Relaxed structures: F-43m CuBr(110) on Pnma SrGd2O4(001)

3 cells of CuBr(110) on 2 of SrGd2O4(001), with [1-1-2] along [010]; the film is strained by +3.2% and +0.2% in the plane and −2.0% along its normal. The learned potential PET-MAD placed the film on the substrate, for up to three pairs of terminations. DFT then relaxed up to 6 Å on each side of the interface, with the rest of the substrate held and the rest of the film rigid, and the same atoms of each slab alone.

The interface (36 Br, 36 Cu, 32 Gd, 64 O and 16 Sr atoms), relaxed in r2SCAN+rVV10:
184
Lattice="6.9009 0 0 0 10.0542 0 0 0 60.48" pbc="T T F"
O 0.864 5.298 7.353
O 4.314 5.298 7.353
O 2.588 2.175 7.981
O 6.039 2.175 7.981
Sr 0.863 7.497 8.112
Sr 4.314 7.497 8.112
Gd 2.589 4.376 8.278
Gd 6.039 4.376 8.278
Gd 0.863 0.983 8.478
Gd 4.314 0.983 8.478
O 2.588 9.358 8.574
O 6.038 9.358 8.574
O 2.588 6.479 9.596
O 6.039 6.479 9.596
O 0.862 3.813 9.962
O 4.312 3.813 9.962
O 0.863 0.709 10.613
O 4.313 0.709 10.613
Gd 0.862 5.779 11.044
Gd 4.313 5.779 11.044
Gd 2.588 9.222 10.999
Gd 6.038 9.222 10.999
Sr 2.587 2.591 11.379
Sr 6.037 2.591 11.379
O 0.863 7.955 11.806
O 4.313 7.955 11.806
O 2.588 5.135 12.244
O 6.038 5.135 12.244
O 2.588 0.107 13.041
O 6.038 0.107 13.041
O 0.863 2.873 13.487
O 4.313 2.873 13.487
Sr 2.588 7.541 13.848
Sr 6.038 7.541 13.848
Gd 0.863 0.748 14.29
Gd 4.313 0.748 14.29
Gd 2.588 4.195 14.312
Gd 6.038 4.195 14.312
O 0.863 5.755 14.687
O 4.313 5.755 14.687
O 0.863 8.743 15.422
O 4.313 8.743 15.422
O 2.588 1.311 15.854
O 6.038 1.311 15.854
O 2.588 4.299 16.589
O 6.038 4.299 16.589
Gd 0.863 5.859 16.964
Gd 4.313 5.859 16.964
Gd 2.588 9.307 16.986
Gd 6.038 9.307 16.986
Sr 0.863 2.513 17.428
Sr 4.313 2.513 17.428
O 2.588 7.181 17.789
O 6.038 7.181 17.789
O 0.863 9.947 18.235
O 4.313 9.947 18.235
O 0.863 4.92 19.032
O 4.313 4.92 19.032
O 2.588 2.154 19.477
O 6.038 2.154 19.477
Sr 0.863 7.54 19.838
Sr 4.313 7.54 19.838
Gd 0.863 0.832 20.302
Gd 4.313 0.832 20.302
Gd 2.588 4.28 20.28
Gd 6.038 4.28 20.28
O 2.588 9.326 20.677
O 6.038 9.326 20.677
O 2.588 6.338 21.412
O 6.038 6.338 21.412
O 0.863 3.716 21.844
O 4.313 3.716 21.844
O 0.863 0.728 22.579
O 4.313 0.728 22.579
Gd 0.863 5.775 22.976
Gd 4.313 5.775 22.976
Gd 2.588 9.222 22.954
Gd 6.038 9.222 22.954
Sr 2.588 2.514 23.418
Sr 6.038 2.514 23.418
O 0.863 7.9 23.779
O 4.313 7.9 23.779
O 2.588 5.135 24.225
O 6.038 5.135 24.225
O 6.035 0.204 24.946
O 2.574 0.158 24.974
O 0.892 2.914 25.444
O 4.287 2.926 25.432
Sr 6.036 7.528 25.784
Sr 2.596 7.556 25.981
Gd 0.853 0.768 26.207
Gd 4.303 0.776 26.197
Gd 6.044 4.145 26.293
Gd 2.589 4.203 26.275
O 0.837 5.739 26.687
O 4.357 5.712 26.698
O 0.789 8.838 27.305
O 4.361 8.861 27.272
O 6.016 1.402 27.747
O 2.582 1.335 27.807
O 6.082 4.252 28.58
O 2.58 4.254 28.732
O 2.635 7.15 28.664
Gd 6 9.307 28.822
Gd 4.312 5.816 28.886
Gd 0.881 5.894 28.877
Gd 2.536 9.318 28.955
Sr 0.868 2.464 29.325
Sr 4.32 2.403 29.366
O 6.004 7.145 29.489
O 4.309 0.062 30.039
O 0.766 0.158 30
Cu 5.987 7.404 31.43
Br 1.595 7.475 31.624
Cu 0.212 0.322 31.749
Br 5.671 4.453 31.661
Cu 4.641 9.455 31.729
Br 2.66 1.972 31.918
Cu 3.858 3.711 33.067
Br 4.796 7.88 33.489
Br 6.466 1.144 33.789
Cu 2.48 7.116 33.85
Cu 6.325 3.546 33.869
Br 1.885 4.756 34.006
Cu 1.148 0.634 35.564
Br 3.421 1.324 35.627
Cu 3.434 3.702 35.565
Br 1.222 8.182 35.62
Cu 5.902 7.285 35.736
Br 5.613 4.835 35.761
Cu 4.604 0.488 37.59
Br 6.875 1.401 37.593
Cu 0.004 3.84 37.59
Br 2.275 4.752 37.593
Cu 2.304 7.191 37.59
Br 4.575 8.104 37.593
Cu 1.154 0.488 39.538
Br 3.425 1.401 39.541
Cu 3.454 3.84 39.538
Br 5.725 4.752 39.541
Cu 5.755 7.191 39.538
Br 1.125 8.104 39.541
Cu 4.604 0.488 41.486
Br 6.875 1.401 41.489
Cu 0.004 3.84 41.486
Br 2.275 4.752 41.489
Cu 2.304 7.191 41.486
Br 4.575 8.104 41.489
Cu 1.154 0.488 43.434
Br 3.425 1.401 43.437
Cu 3.454 3.84 43.434
Br 5.725 4.752 43.437
Cu 5.755 7.191 43.434
Br 1.125 8.104 43.437
Cu 4.604 0.488 45.382
Br 6.875 1.401 45.385
Cu 0.004 3.84 45.382
Br 2.275 4.752 45.385
Cu 2.304 7.191 45.382
Br 4.575 8.104 45.385
Cu 1.154 0.488 47.33
Br 3.425 1.401 47.333
Cu 3.454 3.84 47.33
Br 5.725 4.752 47.333
Cu 5.755 7.191 47.33
Br 1.125 8.104 47.333
Br 6.768 1.49 49.152
Br 2.167 4.841 49.152
Br 4.467 8.193 49.152
Cu 4.565 0.587 49.524
Cu 6.865 3.938 49.524
Cu 2.265 7.29 49.524
Br 2.986 1.375 51.155
Br 5.286 4.727 51.155
Br 0.686 8.078 51.155
Cu 0.502 0.425 51.287
Cu 2.802 3.776 51.287
Cu 5.102 7.127 51.287
Cu 4.979 0.386 52.11
Cu 0.378 3.737 52.11
Cu 2.679 7.088 52.11
Br 6.685 1.663 53.194
Br 2.085 5.015 53.194
Br 4.385 8.366 53.194

The strained slab of F-43m CuBr(110) alone (36 Br and 36 Cu atoms), relaxed in r2SCAN+rVV10:
72
Lattice="6.9009 0 0 0 10.0542 0 0 0 34.56" pbc="T T F"
Br 3.228 1.671 6.549
Br 5.527 5.021 6.549
Br 0.928 8.374 6.548
Cu 1.518 0.396 7.629
Cu 3.817 3.748 7.628
Cu 6.119 7.098 7.63
Cu 3.937 0.43 8.457
Cu 6.238 3.782 8.457
Cu 1.637 7.133 8.457
Br 6.427 1.382 8.588
Br 1.826 4.733 8.588
Br 4.126 8.085 8.588
Cu 1.109 0.597 10.216
Cu 3.409 3.948 10.216
Cu 5.71 7.3 10.216
Br 3.311 1.5 10.591
Br 5.612 4.851 10.591
Br 1.011 8.202 10.591
Cu 4.601 0.496 12.407
Br 6.872 1.408 12.411
Cu 0 3.847 12.407
Br 2.271 4.76 12.411
Cu 2.3 7.199 12.407
Br 4.571 8.111 12.411
Cu 1.15 0.496 14.355
Br 3.421 1.408 14.359
Cu 3.45 3.847 14.355
Br 5.721 4.76 14.359
Cu 5.751 7.199 14.355
Br 1.121 8.111 14.359
Cu 4.601 0.496 16.303
Br 6.872 1.408 16.307
Cu 0 3.847 16.303
Br 2.271 4.76 16.307
Cu 2.3 7.199 16.303
Br 4.571 8.111 16.307
Cu 1.15 0.496 18.251
Br 3.421 1.408 18.255
Cu 3.45 3.847 18.251
Br 5.721 4.76 18.255
Cu 5.751 7.199 18.251
Br 1.121 8.111 18.255
Cu 4.601 0.496 20.199
Br 6.872 1.408 20.203
Cu 0 3.847 20.199
Br 2.271 4.76 20.203
Cu 2.3 7.199 20.199
Br 4.571 8.111 20.203
Cu 1.15 0.496 22.147
Cu 3.45 3.847 22.147
Cu 5.751 7.199 22.147
Br 3.421 1.408 22.151
Br 5.721 4.76 22.151
Br 1.121 8.111 22.151
Br 6.764 1.497 23.97
Br 2.163 4.848 23.97
Br 4.464 8.2 23.97
Cu 4.561 0.594 24.342
Cu 6.862 3.946 24.342
Cu 2.261 7.297 24.342
Br 2.982 1.383 25.973
Br 5.283 4.734 25.973
Br 0.682 8.085 25.973
Cu 0.498 0.432 26.105
Cu 2.798 3.784 26.105
Cu 5.098 7.135 26.105
Cu 4.975 0.393 26.928
Cu 0.375 3.744 26.928
Cu 2.675 7.096 26.928
Br 6.681 1.671 28.012
Br 2.081 5.022 28.012
Br 4.381 8.374 28.012
